Relaxed structures: R-3m AgScO2(0001) on I-42d CuGaSe2(101)

8 cells of AgScO2(0001) on 2 of CuGaSe2(101), with [1-100] along [010]; the film is strained by +0.9% and −3.3% in the plane and +0.7% along its normal. The learned potential PET-MAD placed the film on the substrate, for up to three pairs of terminations. DFT then relaxed up to 6 Å on each side of the interface, with the rest of the substrate held and the rest of the film rigid, and the same atoms of each slab alone.

The interface (24 Ag, 20 Cu, 20 Ga, 48 O, 24 Sc and 40 Se atoms), relaxed in r2SCAN+rVV10:
176
Lattice="5.5943 0 0 0 12.3769 0 0 0 56" pbc="T T F"
Se 4.212 5.305 6.656
Se 1.415 11.493 6.656
Se 1.314 2.914 7.667
Se 4.111 9.103 7.667
Ga 2.404 0.838 7.844
Ga 5.201 7.027 7.844
Ga 2.785 4.657 8.441
Ga 5.582 10.845 8.441
Se 4.281 0.423 9.22
Se 1.484 6.612 9.22
Cu 0.112 2.336 9.661
Cu 2.91 8.524 9.661
Se 4.198 4.105 10.357
Se 1.401 10.294 10.357
Cu 5.562 5.978 10.973
Cu 2.765 12.167 10.973
Se 1.393 1.666 11.591
Se 4.191 7.855 11.591
Ga 2.797 3.527 12.233
Ga 0 9.715 12.233
Se 1.377 5.39 12.856
Se 4.174 11.579 12.856
Ga 0 1.065 13.48
Ga 2.797 7.253 13.48
Se 4.196 2.938 14.123
Se 1.399 9.126 14.123
Cu 0 4.791 14.728
Cu 2.797 10.98 14.728
Se 1.42 0.466 15.351
Se 4.217 6.654 15.351
Cu 2.797 2.329 15.975
Cu 0 8.518 15.975
Se 1.399 4.183 16.58
Se 4.196 10.371 16.58
Ga 2.797 6.055 17.223
Ga 0 12.244 17.223
Se 4.174 1.73 17.847
Se 1.377 7.919 17.847
Ga 0 3.593 18.47
Ga 2.797 9.782 18.47
Se 4.196 5.466 19.113
Se 1.399 11.655 19.113
Cu 2.797 1.131 19.718
Cu 0 7.32 19.718
Se 1.42 2.994 20.342
Se 4.217 9.183 20.342
Cu 2.797 4.858 20.965
Cu 0 11.046 20.965
Se 4.196 0.523 21.57
Se 1.399 6.711 21.57
Ga 0 2.396 22.213
Ga 2.797 8.584 22.213
Se 4.174 4.259 22.837
Se 1.377 10.447 22.837
Ga 0 6.122 23.461
Ga 2.797 12.31 23.461
Se 1.399 1.806 24.104
Se 4.196 7.995 24.104
Cu 2.797 3.66 24.708
Cu 0 9.848 24.708
Se 1.42 5.523 25.332
Se 4.217 11.711 25.332
Cu 5.58 1.19 25.922
Cu 2.864 7.343 26.01
Se 4.226 3.066 26.52
Se 1.428 9.215 26.482
Ga 5.585 4.948 27.212
Ga 2.777 11.094 27.182
Se 1.39 0.618 27.755
Se 4.223 6.793 27.925
Ga 2.853 2.47 28.395
Ga 0.095 8.698 28.438
Se 1.374 4.256 29.126
Se 4.178 10.446 29.059
Cu 5.409 0.07 29.377
Cu 2.428 6.325 29.468
Se 1.599 8.418 30.237
Se 3.77 1.48 30.353
Ag 0.701 6.425 31.535
Ag 1.37 0.631 31.56
Ag 4.89 10.921 31.559
Ag 1.767 3.689 31.669
Cu 4.709 2.853 31.818
Cu 1.895 9.914 32.003
O 5.224 0.466 33.34
O 2.357 11.268 33.29
O 2.348 2.05 33.374
O 5.188 3.594 33.403
O 2.33 5.092 33.386
O 5.194 6.64 33.398
O 2.368 8.297 33.373
O 5.168 9.789 33.43
Sc 3.336 0.484 34.311
Sc 3.312 6.684 34.275
Sc 0.528 8.219 34.397
Sc 0.529 2.003 34.479
Sc 3.29 3.591 34.492
Sc 0.509 5.153 34.513
Sc 3.337 9.735 34.511
Sc 0.508 11.31 34.502
O 1.522 0.471 35.459
O 4.255 1.998 35.452
O 1.452 3.56 35.496
O 4.23 5.14 35.471
O 1.5 6.69 35.463
O 4.271 8.183 35.466
O 1.468 9.772 35.489
O 4.246 11.359 35.469
Ag 1.457 0.48 37.541
Ag 4.254 2.027 37.541
Ag 1.457 3.574 37.541
Ag 4.254 5.122 37.541
Ag 1.457 6.669 37.541
Ag 4.254 8.216 37.541
Ag 1.457 9.763 37.541
Ag 4.254 11.31 37.541
O 1.444 0.48 39.612
O 4.241 2.028 39.612
O 1.444 3.575 39.612
O 4.241 5.122 39.612
O 1.444 6.669 39.612
O 4.241 8.216 39.612
O 1.444 9.763 39.612
O 4.241 11.31 39.612
Sc 5.187 0.48 40.656
Sc 2.39 2.027 40.656
Sc 5.187 3.574 40.656
Sc 2.39 5.121 40.656
Sc 5.187 6.668 40.656
Sc 2.39 8.215 40.656
Sc 5.187 9.762 40.656
Sc 2.39 11.31 40.656
O 3.335 0.479 41.702
O 0.538 2.026 41.702
O 3.335 3.573 41.702
O 0.538 5.12 41.702
O 3.335 6.668 41.702
O 0.538 8.215 41.702
O 3.335 9.762 41.702
O 0.538 11.309 41.702
Ag 3.321 0.48 43.773
Ag 0.524 2.027 43.773
Ag 3.321 3.574 43.773
Ag 0.524 5.122 43.773
Ag 3.321 6.669 43.773
Ag 0.524 8.216 43.773
Ag 3.321 9.763 43.773
Ag 0.524 11.31 43.773
O 3.272 0.484 45.825
O 0.539 2.031 45.836
O 3.272 3.579 45.825
O 0.539 5.125 45.836
O 3.272 6.673 45.825
O 0.539 8.22 45.836
O 3.272 9.767 45.825
O 0.539 11.314 45.836
Sc 4.275 2.033 46.799
Sc 4.275 5.127 46.799
Sc 4.275 8.222 46.799
Sc 4.275 11.316 46.799
Sc 1.434 0.485 46.939
Sc 1.434 3.579 46.939
Sc 1.434 6.674 46.939
Sc 1.434 9.768 46.939
O 5.179 0.485 47.876
O 5.179 3.579 47.876
O 5.179 6.673 47.876
O 5.179 9.768 47.876
O 2.42 2.031 47.954
O 2.42 5.125 47.954
O 2.42 8.219 47.954
O 2.42 11.313 47.954
Ag 3.473 0.485 49.378
Ag 3.473 3.579 49.378
Ag 3.473 6.674 49.378
Ag 3.473 9.768 49.378

The strained slab of R-3m AgScO2(0001) alone (24 Ag, 48 O and 24 Sc atoms), relaxed in r2SCAN+rVV10:
96
Lattice="5.5943 0 0 0 12.3769 0 0 0 30.72" pbc="T T F"
Ag 4.102 2.021 6.615
Ag 4.102 5.117 6.615
Ag 4.101 8.21 6.615
Ag 4.101 11.305 6.616
O 5.17 0.474 8.032
O 5.17 3.568 8.032
O 5.17 6.663 8.032
O 5.17 9.757 8.031
O 2.431 2.021 8.131
O 2.431 5.116 8.131
O 2.431 8.21 8.131
O 2.431 11.304 8.131
Sc 0.568 2.021 9.055
Sc 0.568 5.115 9.055
Sc 0.568 8.21 9.055
Sc 0.568 11.304 9.055
Sc 3.316 0.474 9.236
Sc 3.316 3.568 9.234
Sc 3.316 6.662 9.236
Sc 3.316 9.757 9.235
O 1.452 0.474 10.169
O 4.333 2.021 10.186
O 1.453 3.568 10.169
O 4.333 5.115 10.186
O 1.453 6.662 10.169
O 4.333 8.21 10.186
O 1.453 9.757 10.169
O 4.333 11.304 10.186
Ag 1.479 0.472 12.248
Ag 4.277 2.019 12.248
Ag 1.479 3.566 12.248
Ag 4.277 5.113 12.248
Ag 1.479 6.66 12.248
Ag 4.277 8.208 12.248
Ag 1.479 9.755 12.248
Ag 4.277 11.302 12.248
O 1.467 0.472 14.319
O 4.264 2.019 14.319
O 1.467 3.567 14.319
O 4.264 5.114 14.319
O 1.467 6.661 14.319
O 4.264 8.208 14.319
O 1.467 9.755 14.319
O 4.264 11.302 14.319
Sc 5.21 0.472 15.364
Sc 2.412 2.019 15.364
Sc 5.21 3.566 15.364
Sc 2.412 5.113 15.364
Sc 5.21 6.66 15.364
Sc 2.412 8.207 15.364
Sc 5.21 9.754 15.364
Sc 2.412 11.302 15.364
O 3.358 0.471 16.409
O 0.561 2.018 16.409
O 3.358 3.565 16.409
O 0.561 5.112 16.409
O 3.358 6.66 16.409
O 0.561 8.207 16.409
O 3.358 9.754 16.409
O 0.561 11.301 16.409
Ag 3.344 0.472 18.48
Ag 0.547 2.019 18.48
Ag 3.344 3.566 18.48
Ag 0.547 5.113 18.48
Ag 3.344 6.66 18.48
Ag 0.547 8.208 18.48
Ag 3.344 9.755 18.48
Ag 0.547 11.302 18.48
O 3.295 0.476 20.532
O 0.562 2.023 20.543
O 3.295 3.571 20.532
O 0.562 5.117 20.543
O 3.295 6.665 20.532
O 0.562 8.211 20.543
O 3.295 9.759 20.532
O 0.562 11.306 20.543
Sc 4.298 2.025 21.507
Sc 4.298 5.119 21.507
Sc 4.298 8.213 21.507
Sc 4.298 11.308 21.507
Sc 1.457 0.477 21.647
Sc 1.457 3.571 21.647
Sc 1.457 6.665 21.647
Sc 1.457 9.76 21.647
O 5.202 0.477 22.583
O 5.202 3.571 22.583
O 5.202 6.665 22.583
O 5.202 9.759 22.583
O 2.443 2.023 22.661
O 2.443 5.117 22.661
O 2.443 8.211 22.661
O 2.443 11.305 22.661
Ag 3.495 0.477 24.086
Ag 3.495 3.571 24.086
Ag 3.495 6.666 24.086
Ag 3.495 9.76 24.086

The interface (24 Ag, 20 Cu, 20 Ga, 48 O, 24 Sc and 40 Se atoms), relaxed in r2SCAN+rVV10:
176
Lattice="5.5943 0 0 0 12.3769 0 0 0 56" pbc="T T F"
Se 3.815 1.667 6.612
Se 1.018 7.855 6.612
Cu 5.514 0.382 7.302
Cu 2.717 6.571 7.302
Cu 5.272 2.949 7.897
Cu 2.475 9.137 7.897
Se 4.3 5.226 8.194
Se 1.503 11.415 8.194
Ga 2.882 1.01 8.703
Ga 0.085 7.199 8.703
Se 1.42 2.841 9.448
Se 4.217 9.029 9.448
Ga 2.802 4.752 10.045
Ga 0.004 10.941 10.045
Se 4.192 0.419 10.683
Se 1.395 6.607 10.683
Cu 5.589 2.265 11.287
Cu 2.792 8.454 11.287
Se 4.217 4.126 11.91
Se 1.42 10.314 11.91
Cu 0 5.989 12.534
Cu 2.797 12.177 12.534
Se 1.399 1.654 13.138
Se 4.196 7.842 13.138
Ga 2.797 3.527 13.781
Ga 0 9.715 13.781
Se 1.377 5.39 14.405
Se 4.174 11.579 14.405
Ga 0 1.065 15.029
Ga 2.797 7.253 15.029
Se 4.196 2.938 15.672
Se 1.399 9.126 15.672
Cu 0 4.791 16.276
Cu 2.797 10.98 16.276
Se 1.42 0.466 16.9
Se 4.217 6.654 16.9
Cu 2.797 2.329 17.524
Cu 0 8.518 17.524
Se 1.399 4.183 18.129
Se 4.196 10.371 18.129
Ga 2.797 6.055 18.772
Ga 0 12.244 18.772
Se 4.174 1.73 19.395
Se 1.377 7.919 19.395
Ga 0 3.593 20.019
Ga 2.797 9.782 20.019
Se 4.196 5.466 20.662
Se 1.399 11.655 20.662
Cu 2.797 1.131 21.267
Cu 0 7.32 21.267
Se 1.42 2.994 21.89
Se 4.217 9.183 21.89
Cu 2.797 4.858 22.514
Cu 0 11.046 22.514
Se 4.196 0.523 23.119
Se 1.399 6.711 23.119
Ga 0 2.396 23.762
Ga 2.797 8.584 23.762
Se 4.174 4.259 24.386
Se 1.377 10.447 24.386
Ga 0 6.122 25.009
Ga 2.797 12.31 25.009
Se 4.175 7.988 25.649
Se 1.35 1.754 25.684
Cu 2.775 3.597 26.203
Cu 5.519 9.884 26.198
Se 1.467 5.505 26.823
Se 4.203 11.74 26.928
Cu 2.728 7.444 27.507
Cu 0.103 1.155 27.709
Se 4.146 2.966 28.042
Se 1.292 9.264 28.035
Ga 0.004 4.804 28.607
Ga 2.738 11.071 28.764
Se 4.265 6.744 29.224
Se 1.435 0.562 29.626
Ga 0.029 8.62 30.062
Ga 2.949 2.492 30.172
Se 1.202 4.191 30.575
Se 3.812 10.154 30.707
Ag 3.262 5.958 31.343
Ag 5.364 12.159 31.676
Ag 4.804 3.193 31.848
Ag 1.814 8.687 31.812
O 0.501 1.292 33.322
O 3.373 2.854 33.336
O 0.613 7.559 33.292
O 0.437 4.351 33.413
O 3.325 5.893 33.422
O 3.268 8.998 33.418
O 0.588 10.53 33.373
O 3.397 12.131 33.375
Sc 4.272 7.493 34.344
Sc 4.303 10.578 34.346
Sc 1.534 12.114 34.317
Sc 1.453 2.812 34.359
Sc 1.455 5.919 34.35
Sc 4.282 1.238 34.468
Sc 4.262 4.397 34.581
Sc 1.472 9.055 34.637
O 2.419 1.312 35.442
O 5.237 2.816 35.482
O 2.371 4.367 35.455
O 5.241 5.99 35.453
O 2.432 7.425 35.471
O 5.177 9.002 35.471
O 2.467 10.62 35.481
O 5.271 12.088 35.456
Ag 2.419 1.287 37.532
Ag 5.216 2.834 37.532
Ag 2.419 4.381 37.532
Ag 5.216 5.928 37.532
Ag 2.419 7.475 37.532
Ag 5.216 9.022 37.532
Ag 2.419 10.57 37.532
Ag 5.216 12.117 37.532
O 2.406 1.287 39.603
O 5.203 2.834 39.603
O 2.406 4.381 39.603
O 5.203 5.929 39.603
O 2.406 7.476 39.603
O 5.203 9.023 39.603
O 2.406 10.57 39.603
O 5.203 12.117 39.603
Sc 0.554 1.287 40.648
Sc 3.352 2.834 40.648
Sc 0.554 4.381 40.648
Sc 3.352 5.928 40.648
Sc 0.554 7.475 40.648
Sc 3.352 9.022 40.648
Sc 0.554 10.569 40.648
Sc 3.352 12.116 40.648
O 4.297 1.286 41.693
O 1.5 2.833 41.693
O 4.297 4.38 41.693
O 1.5 5.927 41.693
O 4.297 7.474 41.693
O 1.5 9.021 41.693
O 4.297 10.569 41.693
O 1.5 12.116 41.693
Ag 4.283 1.287 43.764
Ag 1.486 2.834 43.764
Ag 4.283 4.381 43.764
Ag 1.486 5.928 43.764
Ag 4.283 7.475 43.764
Ag 1.486 9.022 43.764
Ag 4.283 10.57 43.764
Ag 1.486 12.117 43.764
O 4.298 1.291 45.827
O 1.437 2.838 45.816
O 4.298 4.385 45.827
O 1.437 5.933 45.816
O 4.298 7.479 45.827
O 1.437 9.027 45.816
O 4.298 10.573 45.827
O 1.437 12.121 45.816
Sc 2.44 1.293 46.791
Sc 2.44 4.387 46.791
Sc 2.44 7.481 46.791
Sc 2.44 10.575 46.791
Sc 5.193 2.839 46.931
Sc 5.193 5.933 46.931
Sc 5.193 9.027 46.931
Sc 5.193 12.122 46.931
O 0.585 1.29 47.945
O 3.344 2.839 47.867
O 0.585 4.385 47.945
O 3.344 5.933 47.867
O 0.585 7.479 47.945
O 3.344 9.027 47.867
O 0.585 10.573 47.945
O 3.344 12.121 47.867
Ag 1.637 2.839 49.369
Ag 1.637 5.933 49.369
Ag 1.637 9.027 49.369
Ag 1.637 12.122 49.369
